Relaxed structures from a DFT study of Al on C's site at the antiphase boundary on (110) in SiC (F-43m)

They can include metastable forms and reference structures, such as a clean host or a free molecule. Learned potentials proposed many of the starting structures, and made any amorphous part.

A guest at one site (AlC175Si176, charge -1), relaxed in r2SCAN:
352
Lattice="6.1609 -8.7129 0 6.1609 8.7129 0 0 0 34.0665" pbc="T T T"
Si 7.698 -6.166 0.408
C 6.105 -5.173 0.614
Si 4.639 -2.014 0.633
Si 10.757 -2.014 0.633
C 3.124 -0.959 0.61
C 3.129 3.54 0.614
C 6.111 7.754 0.61
Si 4.614 -6.33 0.663
Si 1.537 -1.98 0.657
Si 7.698 -1.99 0.657
C 6.165 -0.898 0.665
C 9.23 -0.898 0.665
Si 4.62 2.383 0.663
Si 7.698 2.383 0.666
C 6.162 3.477 0.665
C 9.234 3.477 0.665
Si 6.157 -4.159 2.22
Si 9.238 -4.159 2.22
Si 3.078 -4.149 2.218
C 4.622 -3.069 2.203
C 7.698 -3.074 2.203
Si 3.315 0.026 2.224
Si 12.08 0.026 2.224
Si 6.19 0.2 2.217
Si 9.205 0.2 2.218
Al 1.537 1.282 2.185
C 4.71 1.297 2.202
C 7.698 1.292 2.201
C 10.686 1.297 2.202
Si 6.156 4.564 2.218
C 4.613 5.643 2.203
C 7.698 5.655 2.203
Si 4.615 -6.328 3.74
Si 1.537 -1.978 3.746
Si 7.698 -1.989 3.746
Si 4.619 2.385 3.74
Si 7.698 2.384 3.734
C 6.107 -5.174 3.836
Si 4.639 -2.014 3.771
Si 10.757 -2.014 3.771
C 3.124 -0.962 3.84
C 6.165 -0.9 3.78
C 9.231 -0.9 3.78
C 3.128 3.539 3.836
C 6.161 3.475 3.779
C 9.234 3.475 3.779
C 6.111 7.751 3.84
Si 7.698 -6.17 3.963
Si 6.158 -8.507 5.34
Si 3.077 -4.148 5.337
C 4.618 -3.069 5.306
C 7.698 -3.064 5.277
Si 3.077 0.206 5.34
Si 6.157 0.206 5.326
Si 9.238 0.206 5.326
C 4.616 1.29 5.257
C 7.698 1.291 5.254
C 10.779 1.29 5.257
Si 6.157 4.565 5.337
C 4.617 5.644 5.306
C 7.698 5.644 5.27
Si 6.14 -4.128 5.373
Si 9.255 -4.128 5.373
C 1.537 1.29 5.365
Si 4.62 -6.343 6.783
Si 1.537 -1.98 6.786
Si 4.611 -1.973 6.8
Si 7.698 -1.977 6.788
Si 10.785 -1.973 6.8
Si 4.615 2.369 6.783
Si 7.698 2.368 6.779
Si 7.698 -6.343 6.854
C 6.159 -5.25 6.943
C 3.076 -0.886 6.934
C 6.157 -0.886 6.921
C 9.239 -0.886 6.921
C 3.075 3.463 6.943
C 6.158 3.459 6.919
C 9.238 3.459 6.919
C 6.159 7.827 6.934
C 6.157 -4.556 8.422
C 3.076 -0.201 8.419
C 6.157 -0.201 8.409
C 9.239 -0.201 8.409
C 3.077 4.157 8.422
C 6.157 4.152 8.404
C 9.239 4.152 8.404
C 6.159 8.512 8.419
Si 4.617 -3.462 8.538
Si 7.698 -3.461 8.537
Si 4.616 0.892 8.533
Si 7.698 0.892 8.53
Si 10.78 0.892 8.533
Si 7.698 5.248 8.529
Si 4.618 5.251 8.538
Si 1.537 0.893 8.571
Si 6.159 -5.656 9.992
Si 3.076 -1.301 9.986
Si 6.157 -1.301 9.982
Si 9.239 -1.301 9.982
Si 3.076 3.057 9.992
Si 6.157 3.055 9.979
Si 9.239 3.055 9.979
Si 6.159 7.411 9.986
C 4.617 -2.382 10.067
C 7.698 -2.38 10.065
C 1.537 1.978 10.092
C 4.617 1.975 10.062
C 7.698 1.975 10.058
C 10.779 1.975 10.062
C 4.618 6.331 10.067
C 7.698 6.328 10.061
C 6.157 -4.559 11.544
C 3.077 -0.205 11.542
C 6.158 -0.203 11.537
C 9.239 -0.203 11.537
C 3.078 4.154 11.544
C 6.158 4.152 11.536
C 9.238 4.152 11.536
C 6.158 8.508 11.542
Si 4.617 -3.474 11.572
Si 7.698 -3.473 11.571
Si 1.537 0.882 11.584
Si 4.617 0.883 11.569
Si 7.698 0.883 11.566
Si 10.779 0.883 11.569
Si 4.618 5.239 11.572
Si 7.698 5.238 11.568
Si 6.158 -5.653 13.088
C 4.618 -2.384 13.106
C 7.698 -2.383 13.105
Si 3.078 -1.298 13.086
Si 6.158 -1.296 13.083
Si 9.239 -1.296 13.083
C 1.537 1.972 13.115
C 4.617 1.972 13.104
C 7.698 1.972 13.102
C 10.779 1.972 13.104
Si 3.077 3.06 13.088
Si 6.158 3.059 13.082
Si 9.239 3.059 13.082
C 4.618 6.329 13.106
C 7.698 6.328 13.104
Si 6.158 7.415 13.086
C 6.158 -4.561 14.631
Si 4.618 -3.472 14.634
Si 7.698 -3.472 14.634
C 3.077 -0.206 14.63
C 6.158 -0.205 14.628
C 9.239 -0.205 14.628
Si 1.537 0.884 14.638
Si 4.617 0.884 14.633
Si 7.698 0.884 14.631
Si 10.779 0.884 14.633
C 3.078 4.152 14.631
C 6.158 4.151 14.628
C 9.239 4.151 14.628
Si 4.618 5.24 14.634
Si 7.698 5.24 14.632
C 6.158 8.507 14.63
Si 6.158 -5.652 16.169
C 4.618 -2.384 16.17
C 7.698 -2.383 16.17
Si 3.078 -1.296 16.168
Si 6.158 -1.295 16.167
Si 9.239 -1.295 16.167
C 1.537 1.973 16.173
C 4.618 1.973 16.17
C 7.698 1.973 16.169
C 10.779 1.973 16.17
Si 3.077 3.061 16.169
Si 6.158 3.061 16.167
Si 9.239 3.061 16.167
C 4.618 6.329 16.17
C 7.698 6.328 16.169
Si 6.158 7.417 16.168
C 6.158 -4.561 17.711
Si 4.618 -3.472 17.703
Si 7.698 -3.472 17.703
C 3.078 -0.205 17.711
C 6.158 -0.205 17.71
C 9.239 -0.205 17.71
Si 1.537 0.884 17.704
Si 4.618 0.884 17.703
Si 7.698 0.884 17.702
Si 10.779 0.884 17.703
C 3.078 4.152 17.711
C 6.158 4.151 17.71
C 9.239 4.151 17.71
Si 4.618 5.24 17.703
Si 7.698 5.24 17.702
C 6.158 8.507 17.711
C 4.618 -2.384 19.234
C 7.698 -2.384 19.234
C 1.537 1.972 19.234
C 4.618 1.972 19.234
C 7.698 1.972 19.235
C 10.779 1.972 19.234
C 4.618 6.329 19.234
C 7.698 6.328 19.234
Si 6.158 -5.653 19.251
Si 3.078 -1.297 19.251
Si 6.158 -1.296 19.251
Si 9.239 -1.296 19.251
Si 3.078 3.06 19.251
Si 6.158 3.06 19.251
Si 9.239 3.06 19.251
Si 6.158 7.416 19.251
C 6.158 -4.56 20.8
Si 4.618 -3.473 20.765
Si 7.698 -3.473 20.765
C 3.078 -0.204 20.8
C 6.158 -0.203 20.8
C 9.239 -0.203 20.8
Si 1.537 0.883 20.764
Si 4.618 0.883 20.765
Si 7.698 0.883 20.766
Si 10.779 0.883 20.765
C 3.078 4.153 20.8
C 6.158 4.153 20.8
C 9.239 4.153 20.8
Si 4.618 5.239 20.765
Si 7.698 5.239 20.766
C 6.158 8.509 20.8
Si 6.158 -5.657 22.349
C 4.618 -2.381 22.274
C 7.698 -2.381 22.274
Si 3.077 -1.301 22.35
C 1.537 1.975 22.271
C 4.618 1.975 22.275
C 7.698 1.975 22.276
C 10.779 1.975 22.275
Si 3.077 3.056 22.349
C 4.618 6.331 22.274
C 7.698 6.331 22.275
Si 6.158 7.412 22.35
Si 6.158 -1.3 22.351
Si 9.239 -1.3 22.351
Si 6.158 3.056 22.351
Si 9.239 3.056 22.351
Si 4.618 -3.464 23.798
Si 7.698 -3.463 23.798
Si 1.537 0.893 23.793
Si 4.617 0.892 23.799
Si 7.698 0.892 23.8
Si 10.779 0.892 23.799
Si 4.618 5.249 23.798
Si 7.698 5.248 23.8
C 6.158 -4.557 23.923
C 3.077 -0.202 23.924
C 6.158 -0.201 23.926
C 9.239 -0.201 23.926
C 3.078 4.156 23.923
C 6.158 4.154 23.927
C 9.239 4.154 23.927
C 6.158 8.511 23.924
C 6.158 -5.245 25.406
C 3.078 -0.891 25.407
C 6.158 -0.89 25.41
C 9.238 -0.89 25.41
C 3.077 3.467 25.406
C 6.158 3.465 25.411
C 9.238 3.465 25.411
C 6.158 7.821 25.407
Si 4.618 -6.34 25.543
Si 7.698 -6.338 25.531
Si 1.537 -1.984 25.543
Si 4.618 -1.983 25.541
Si 7.698 -1.982 25.543
Si 10.778 -1.983 25.541
Si 4.617 2.373 25.543
Si 7.698 2.373 25.546
Si 6.159 -8.504 26.987
Si 3.078 -4.148 26.993
Si 6.157 -4.145 26.987
Si 9.239 -4.145 26.987
Si 3.077 0.208 26.987
Si 6.157 0.21 26.994
Si 9.239 0.21 26.994
C 1.537 1.29 27.041
Si 6.158 4.565 26.993
C 4.617 -3.066 27.058
C 7.698 -3.064 27.06
C 4.617 1.291 27.062
C 7.698 1.291 27.065
C 10.779 1.291 27.062
C 4.618 5.647 27.058
C 7.698 5.645 27.061
C 6.158 -5.242 28.527
C 3.077 -0.89 28.53
C 6.157 -0.887 28.538
C 9.239 -0.887 28.538
C 3.077 3.471 28.527
C 6.158 3.468 28.539
C 9.238 3.468 28.539
C 6.158 7.823 28.53
Si 4.619 -6.33 28.579
Si 7.698 -6.329 28.55
Si 1.537 -1.976 28.578
Si 4.617 -1.975 28.574
Si 7.698 -1.973 28.578
Si 10.779 -1.975 28.574
Si 4.616 2.383 28.579
Si 7.698 2.382 28.582
Si 6.161 -8.506 30.082
Si 3.078 -4.152 30.097
Si 6.156 -4.15 30.085
Si 9.239 -4.15 30.085
C 4.617 -3.062 30.098
C 7.698 -3.061 30.103
Si 3.074 0.207 30.082
Si 6.157 0.207 30.097
Si 9.239 0.207 30.097
C 1.537 1.292 30.053
C 4.616 1.293 30.105
C 7.698 1.293 30.109
C 10.779 1.293 30.105
Si 6.157 4.561 30.097
C 7.698 5.648 30.106
C 4.618 5.651 30.098
Si 4.62 -6.334 31.647
Si 7.698 -6.34 31.581
C 6.16 -5.246 31.613
Si 1.537 -1.972 31.645
Si 4.61 -1.967 31.633
Si 7.698 -1.97 31.644
Si 10.786 -1.967 31.633
C 3.074 -0.881 31.619
C 6.156 -0.882 31.634
C 9.24 -0.882 31.634
Si 4.614 2.379 31.647
C 3.075 3.467 31.613
C 6.157 3.466 31.635
C 9.238 3.466 31.635
C 6.161 7.832 31.619
Si 7.698 2.378 31.652
Si 6.14 -4.133 33.148
Si 9.255 -4.133 33.148
C 4.617 -3.065 33.141
C 1.537 1.286 33.068
C 4.617 5.648 33.141
Si 6.158 -8.513 33.18
Si 3.078 -4.151 33.181
C 7.698 -3.062 33.169
Si 3.077 0.2 33.18
Si 6.157 0.2 33.193
Si 9.238 0.2 33.193
C 4.616 1.292 33.187
C 7.698 1.292 33.189
C 10.779 1.292 33.187
Si 6.157 4.562 33.181
C 7.698 5.647 33.175

A guest at one site (AlC175Si176, charge -1), relaxed in r2SCAN:
352
Lattice="6.1609 -8.7129 0 6.1609 8.7129 0 0 0 34.0665" pbc="T T T"
Al 6.16 -5.23 0.686
Si 1.541 -1.972 0.67
Si 4.62 -1.981 0.67
Si 7.701 -1.981 0.67
Si 10.779 -1.972 0.67
C 3.084 -0.891 0.677
C 6.16 -0.894 0.677
C 9.236 -0.891 0.677
Si 1.769 2.208 0.668
Si 10.551 2.208 0.668
Si 4.652 2.377 0.67
Si 7.668 2.377 0.67
C 3.171 3.474 0.677
C 6.16 3.47 0.677
C 9.149 3.474 0.677
C 6.16 7.832 0.677
Si 6.16 -8.512 2.231
Si 3.077 -4.147 2.225
Si 9.243 -4.147 2.225
Si 6.16 0.193 2.232
C 4.627 1.282 2.214
C 7.693 1.282 2.214
Si 6.16 4.566 2.221
C 4.624 5.658 2.214
C 7.697 5.658 2.214
C 4.569 -2.993 2.264
C 7.751 -2.993 2.264
Si 3.101 0.168 2.257
Si 9.22 0.168 2.257
C 1.585 1.221 2.268
C 10.735 1.221 2.268
Si 6.16 -3.989 2.49
Si 4.619 2.38 3.741
Si 7.701 2.38 3.741
Si 4.621 -6.334 3.754
Si 7.7 -6.334 3.754
Si 1.54 -1.972 3.753
Si 4.602 -1.952 3.788
Si 7.718 -1.952 3.787
Si 10.78 -1.972 3.753
C 3.079 -0.888 3.832
C 6.16 -0.884 3.803
C 9.241 -0.888 3.832
C 3.078 3.469 3.783
C 6.16 3.469 3.781
C 9.242 3.469 3.783
C 6.16 7.823 3.795
C 6.16 -5.25 3.907
Si 6.16 -8.5 5.339
Si 3.083 -4.148 5.337
Si 9.238 -4.148 5.338
C 4.623 -3.068 5.291
C 7.698 -3.068 5.291
Si 6.16 0.218 5.341
C 1.536 1.297 5.284
C 4.618 1.298 5.269
C 7.702 1.298 5.269
C 10.784 1.297 5.284
Si 6.16 4.564 5.333
C 4.62 5.643 5.268
C 7.701 5.643 5.268
Si 6.16 -4.154 5.408
Si 3.073 0.219 5.353
Si 9.247 0.219 5.353
Si 4.622 -6.335 6.8
Si 7.698 -6.335 6.801
Si 1.54 -1.983 6.786
Si 4.619 -1.979 6.8
Si 7.701 -1.979 6.8
Si 10.78 -1.983 6.786
Si 4.619 2.376 6.788
Si 7.701 2.376 6.788
C 3.08 -0.887 6.934
C 6.16 -0.885 6.927
C 9.241 -0.887 6.934
C 3.08 3.467 6.925
C 6.16 3.466 6.922
C 9.241 3.467 6.925
C 6.16 7.821 6.924
C 6.16 -5.241 6.98
C 6.16 -4.554 8.447
C 3.08 -0.201 8.417
C 6.16 -0.199 8.413
C 9.241 -0.201 8.417
C 3.078 4.157 8.41
C 6.16 4.156 8.407
C 9.242 4.157 8.41
C 6.16 8.511 8.409
Si 4.622 -3.46 8.547
Si 7.699 -3.46 8.547
Si 1.54 0.894 8.539
Si 4.62 0.894 8.536
Si 7.701 0.894 8.536
Si 10.78 0.894 8.539
Si 4.619 5.25 8.533
Si 7.701 5.25 8.533
Si 6.16 -5.655 10.002
Si 3.079 -1.299 9.988
Si 6.16 -1.298 9.987
Si 9.241 -1.299 9.988
Si 3.079 3.057 9.984
Si 6.16 3.058 9.982
Si 9.242 3.057 9.984
Si 6.16 7.413 9.983
C 4.619 -2.378 10.071
C 7.702 -2.378 10.071
C 1.539 1.976 10.068
C 4.62 1.977 10.062
C 7.701 1.977 10.062
C 10.782 1.976 10.068
C 4.62 6.332 10.062
C 7.7 6.332 10.062
C 3.08 -0.202 11.541
C 6.16 -0.201 11.54
C 9.241 -0.202 11.541
C 3.08 4.154 11.539
C 6.16 4.154 11.537
C 9.241 4.154 11.539
C 6.16 8.51 11.538
C 6.16 -4.558 11.551
Si 4.62 -3.472 11.576
Si 7.7 -3.472 11.576
Si 1.54 0.884 11.573
Si 4.62 0.885 11.57
Si 7.701 0.885 11.57
Si 10.781 0.884 11.573
Si 4.62 5.241 11.569
Si 7.701 5.241 11.569
Si 6.16 -5.651 13.091
C 4.62 -2.381 13.108
C 7.701 -2.381 13.108
Si 3.08 -1.295 13.087
Si 6.16 -1.294 13.086
Si 9.241 -1.295 13.087
C 1.539 1.974 13.107
C 4.62 1.974 13.105
C 7.701 1.975 13.105
C 10.781 1.974 13.107
Si 3.08 3.061 13.085
Si 6.16 3.062 13.084
Si 9.241 3.061 13.085
C 4.62 6.33 13.104
C 7.701 6.33 13.104
Si 6.16 7.417 13.085
C 6.16 -4.559 14.633
Si 4.62 -3.47 14.636
Si 7.7 -3.47 14.636
C 3.08 -0.203 14.63
C 6.16 -0.203 14.63
C 9.241 -0.203 14.63
Si 1.54 0.885 14.635
Si 4.62 0.886 14.634
Si 7.701 0.886 14.634
Si 10.781 0.885 14.635
C 3.08 4.153 14.629
C 6.16 4.153 14.628
C 9.241 4.153 14.629
Si 4.62 5.242 14.634
Si 7.701 5.242 14.634
C 6.16 8.509 14.629
Si 6.16 -5.65 16.171
C 4.62 -2.382 16.171
C 7.701 -2.382 16.171
Si 3.08 -1.294 16.169
Si 6.16 -1.293 16.169
Si 9.241 -1.294 16.169
C 1.54 1.974 16.171
C 4.62 1.975 16.17
C 7.701 1.975 16.17
C 10.781 1.974 16.171
Si 3.08 3.063 16.169
Si 6.16 3.063 16.169
Si 9.241 3.063 16.169
C 4.62 6.331 16.17
C 7.701 6.331 16.17
Si 6.16 7.419 16.169
C 6.16 -4.56 17.711
Si 4.62 -3.47 17.704
Si 7.7 -3.47 17.704
C 3.08 -0.203 17.711
C 6.16 -0.203 17.711
C 9.241 -0.203 17.711
Si 1.54 0.886 17.704
Si 4.62 0.886 17.704
Si 7.701 0.886 17.704
Si 10.781 0.886 17.704
C 3.08 4.153 17.711
C 6.16 4.153 17.711
C 9.241 4.153 17.711
Si 4.62 5.242 17.704
Si 7.701 5.242 17.704
C 6.16 8.509 17.711
C 4.62 -2.382 19.234
C 7.7 -2.382 19.234
C 1.539 1.974 19.234
C 4.62 1.974 19.235
C 7.701 1.974 19.235
C 10.781 1.974 19.234
C 4.62 6.33 19.235
C 7.701 6.33 19.235
Si 6.16 -5.651 19.251
Si 3.08 -1.295 19.252
Si 6.16 -1.294 19.252
Si 9.241 -1.295 19.252
Si 3.08 3.062 19.253
Si 6.16 3.062 19.253
Si 9.241 3.062 19.253
Si 6.16 7.418 19.253
C 6.16 -4.558 20.797
Si 4.62 -3.472 20.765
Si 7.7 -3.472 20.765
C 3.08 -0.202 20.8
C 6.16 -0.201 20.8
C 9.241 -0.202 20.8
Si 1.54 0.884 20.766
Si 4.62 0.885 20.767
Si 7.701 0.885 20.767
Si 10.781 0.884 20.766
C 3.08 4.155 20.801
C 6.16 4.155 20.801
C 9.241 4.155 20.801
Si 4.62 5.241 20.767
Si 7.701 5.241 20.767
C 6.16 8.51 20.801
Si 6.16 -5.655 22.347
C 4.62 -2.379 22.273
C 7.701 -2.379 22.273
C 1.539 1.976 22.273
C 4.62 1.977 22.276
C 7.701 1.977 22.276
C 10.781 1.976 22.273
C 4.62 6.333 22.276
C 7.7 6.333 22.276
Si 3.08 -1.299 22.351
Si 6.16 -1.298 22.351
Si 9.241 -1.299 22.351
Si 3.079 3.058 22.352
Si 6.16 3.058 22.354
Si 9.241 3.058 22.352
Si 6.16 7.414 22.353
Si 4.621 -3.462 23.796
Si 7.699 -3.462 23.796
Si 1.539 0.894 23.799
Si 4.62 0.895 23.801
Si 7.701 0.895 23.801
Si 10.781 0.894 23.799
Si 4.62 5.25 23.802
Si 7.701 5.25 23.802
C 6.16 -4.557 23.915
C 3.08 -0.2 23.924
C 6.16 -0.199 23.926
C 9.241 -0.2 23.924
C 3.079 4.157 23.927
C 6.16 4.156 23.929
C 9.241 4.157 23.927
C 6.16 8.512 23.927
C 6.16 -5.243 25.394
C 3.08 -0.889 25.407
C 6.16 -0.887 25.41
C 9.24 -0.889 25.407
C 3.08 3.468 25.411
C 6.16 3.467 25.413
C 9.241 3.468 25.411
C 6.16 7.822 25.411
Si 4.62 -6.338 25.541
Si 7.7 -6.338 25.541
Si 1.54 -1.982 25.547
Si 4.62 -1.98 25.54
Si 7.7 -1.98 25.54
Si 10.78 -1.982 25.547
Si 4.62 2.375 25.547
Si 7.701 2.375 25.547
Si 6.16 -8.505 26.994
Si 3.081 -4.145 26.995
Si 6.16 -4.144 26.968
Si 9.24 -4.145 26.995
Si 3.079 0.21 26.99
Si 6.16 0.213 26.994
Si 9.241 0.21 26.99
Si 6.16 4.567 26.998
C 4.62 -3.062 27.054
C 7.7 -3.062 27.054
C 1.54 1.289 27.056
C 4.619 1.293 27.065
C 7.701 1.293 27.065
C 10.78 1.289 27.056
C 4.62 5.648 27.065
C 7.7 5.648 27.065
C 6.16 -5.243 28.489
C 3.079 -0.885 28.532
C 6.16 -0.884 28.537
C 9.241 -0.885 28.532
C 3.078 3.47 28.539
C 6.16 3.47 28.543
C 9.242 3.47 28.539
C 6.16 7.825 28.541
Si 4.623 -6.328 28.569
Si 7.697 -6.328 28.569
Si 1.54 -1.974 28.584
Si 4.618 -1.971 28.572
Si 7.702 -1.972 28.572
Si 10.78 -1.974 28.584
Si 4.619 2.385 28.583
Si 7.701 2.385 28.583
Si 6.16 -4.158 30.036
Si 6.16 -8.503 30.098
Si 3.083 -4.152 30.1
Si 9.237 -4.152 30.1
C 4.622 -3.066 30.089
C 7.698 -3.066 30.089
Si 3.072 0.216 30.085
Si 6.16 0.213 30.096
Si 9.248 0.216 30.085
C 1.536 1.3 30.095
C 4.618 1.299 30.11
C 7.702 1.299 30.11
C 10.784 1.3 30.095
Si 6.16 4.56 30.105
C 4.619 5.646 30.111
C 7.701 5.646 30.111
C 6.16 -5.247 31.533
Si 4.62 -6.335 31.647
Si 7.7 -6.335 31.647
Si 1.54 -1.973 31.647
Si 4.603 -1.953 31.613
Si 7.718 -1.953 31.613
Si 10.78 -1.973 31.647
C 3.079 -0.886 31.598
C 6.16 -0.882 31.627
C 9.241 -0.886 31.598
C 3.078 3.471 31.646
C 6.16 3.471 31.648
C 9.242 3.471 31.646
C 6.16 7.825 31.634
Si 4.619 2.379 31.659
Si 7.701 2.379 31.659
Si 6.16 -3.99 32.947
C 4.568 -2.992 33.139
C 7.752 -2.992 33.139
C 1.585 1.22 33.135
C 10.735 1.22 33.135
Si 6.16 -8.513 33.189
Si 3.077 -4.148 33.195
Si 9.243 -4.148 33.195
Si 3.101 0.166 33.164
Si 6.16 0.192 33.189
Si 9.219 0.166 33.164
C 4.627 1.282 33.19
C 7.693 1.282 33.19
Si 6.16 4.564 33.199
C 4.624 5.657 33.19
C 7.696 5.657 33.19
